Relaxed structures: Pmn21 Ag3PS4(100) on F-43m GaN(110)

2 cells of Ag3PS4(100) on 6 of GaN(110), with [001] along [1-10]; the film is strained by −1.6% and −2.0% in the plane and +2.2% along its normal. The learned potential PET-MAD placed the film on the substrate, for up to three pairs of terminations. DFT then relaxed up to 6 Å on each side of the interface, with the rest of the substrate held and the rest of the film rigid, and the same atoms of each slab alone.

The strained slab of Pmn21 Ag3PS4(100) alone (36 Ag, 12 P and 48 S atoms), relaxed in r2SCAN+rVV10:
96
Lattice="6.359 0 0 0 13.4896 0 0 0 36" pbc="T T F"
S 3.306 1.313 6.587
S 2.775 7.74 6.619
Ag 3.569 12.507 7.07
Ag 3.351 5.564 7.282
S 5.804 8.534 7.792
S 6.294 1.713 7.959
P 3.781 8.622 8.131
S 2.948 10.544 8.209
P 4.276 1.89 8.26
S 3.662 3.807 8.772
Ag 1.141 3.684 8.853
Ag 0.386 10.529 8.857
Ag 4.231 11.801 9.908
S 3.655 0.818 9.959
Ag 0.702 7.939 9.965
S 3.268 7.883 10.019
Ag 1.157 1.17 10.208
S 0.402 5.447 10.502
Ag 4.291 5.72 10.564
S 0.265 12.285 10.58
S 0.16 2.566 12.133
S 0.198 9.306 12.121
Ag 3.942 1.94 12.188
S 3.04 4.332 12.24
P 0.997 4.444 12.213
P 0.98 11.213 12.197
S 3.021 11.277 12.155
Ag 3.997 8.93 12.325
Ag 1.154 1.186 13.941
S 0.363 5.474 13.883
Ag 1.154 7.93 13.941
S 0.363 12.218 13.883
Ag 4.336 5.031 14.339
Ag 4.336 11.776 14.339
S 3.546 0.743 14.39
S 3.546 7.487 14.39
P 4.157 1.776 16.066
S 6.195 1.817 16.067
S 3.28 3.633 16.07
Ag 0.725 4.188 16.07
P 4.157 8.521 16.066
S 6.195 8.561 16.067
S 3.28 10.378 16.07
Ag 0.725 10.933 16.07
S 3.551 0.743 17.744
S 3.551 7.488 17.744
Ag 4.339 5.029 17.802
Ag 4.339 11.774 17.802
Ag 1.158 1.185 18.194
Ag 1.158 7.929 18.194
S 0.366 5.475 18.256
S 0.366 12.219 18.256
Ag 3.893 2.034 19.93
S 0.102 2.583 19.928
P 0.976 4.44 19.932
S 3.015 4.406 19.932
Ag 3.893 8.779 19.93
S 0.102 9.327 19.928
P 0.976 11.185 19.932
S 3.015 11.151 19.932
S 0.363 5.474 21.607
S 0.363 12.218 21.607
Ag 1.154 1.186 21.664
Ag 1.154 7.93 21.664
S 3.546 0.743 22.114
Ag 4.336 5.031 22.062
S 3.546 7.487 22.114
Ag 4.336 11.776 22.062
P 4.157 1.776 23.79
S 6.195 1.817 23.791
S 3.28 3.633 23.794
Ag 0.725 4.188 23.794
P 4.157 8.521 23.79
S 6.195 8.561 23.791
S 3.28 10.378 23.794
Ag 0.725 10.933 23.794
S 3.482 0.67 25.408
S 3.482 7.415 25.408
Ag 4.07 4.946 25.849
Ag 4.07 11.691 25.849
Ag 1.077 1.081 25.959
S 0.231 5.394 26.019
Ag 1.077 7.826 25.959
S 0.231 12.139 26.019
Ag 3.567 2.429 27.071
Ag 3.567 9.174 27.071
S 6.218 2.584 27.533
S 6.218 9.329 27.533
P 0.747 4.448 27.803
P 0.747 11.193 27.803
S 2.774 4.472 28.1
S 2.774 11.217 28.1
Ag 0.217 0.696 28.844
Ag 0.217 7.441 28.844
S 6.205 5.211 29.446
S 6.205 11.955 29.446
